Relaxed structures: Pm-3m BaNbO3(100) on Im-3m Fe(100)

1 cell of BaNbO3(100) on 2 of Fe(100), with [001] along [01-1]; the film is strained by −1.2% and −1.2% in the plane and +0.9% along its normal. The learned potential PET-MAD placed the film on the substrate, for up to three pairs of terminations. DFT then relaxed up to 6 Å on each side of the interface, with the rest of the substrate held and the rest of the film rigid, and the same atoms of each slab alone.

The interface (3 Ba, 18 Fe, 3 Nb and 9 O atoms), relaxed in r2SCAN+rVV10:
33
Lattice="2.855 2.855 0 -2.855 2.855 0 0 0 38.4" pbc="T T F"
Fe 0 0 7.422
Fe 0 2.855 7.422
Fe -1.427 1.427 8.849
Fe 1.427 1.427 8.849
Fe 0 0 10.277
Fe 0 2.855 10.277
Fe -1.427 1.427 11.704
Fe 1.427 1.427 11.704
Fe 0 0 13.132
Fe 0 2.855 13.132
Fe -1.427 4.282 14.547
Fe -1.427 1.427 14.553
Fe 0 2.854 15.991
Fe 0 5.709 15.991
Fe -1.426 4.281 17.389
Fe 1.428 4.281 17.408
Fe 0.001 2.852 18.811
Fe 0.002 5.707 18.811
Nb 1.429 4.278 20.591
O 0.001 2.851 20.773
O 0.001 5.706 20.773
Ba -1.426 4.277 22.692
O 1.429 4.277 22.774
O 0.002 2.849 24.834
Nb 1.429 4.276 24.798
O 0.002 5.704 24.834
Ba -1.426 4.276 26.86
O 1.43 4.277 26.889
O 0.002 2.849 28.957
Nb 1.429 4.278 28.953
O 0.003 5.705 28.956
Ba -1.42 4.281 30.929
O 1.426 4.273 30.989

The strained slab of Pm-3m BaNbO3(100) alone (3 Ba, 3 Nb and 9 O atoms), relaxed in r2SCAN+rVV10:
15
Lattice="2.855 2.855 0 -2.855 2.855 0 0 0 24" pbc="T T F"
O 0.002 2.847 6.873
O 0.003 5.702 6.872
Nb 1.43 4.274 6.963
Ba -1.425 4.274 8.88
O 1.43 4.274 8.899
O 0.003 2.846 10.964
Nb 1.43 4.274 10.96
O 0.003 5.701 10.964
Ba -1.425 4.273 13.005
O 1.431 4.273 13.034
O 0.003 2.846 15.103
Nb 1.43 4.275 15.099
O 0.003 5.702 15.102
Ba -1.419 4.278 17.074
O 1.427 4.27 17.135
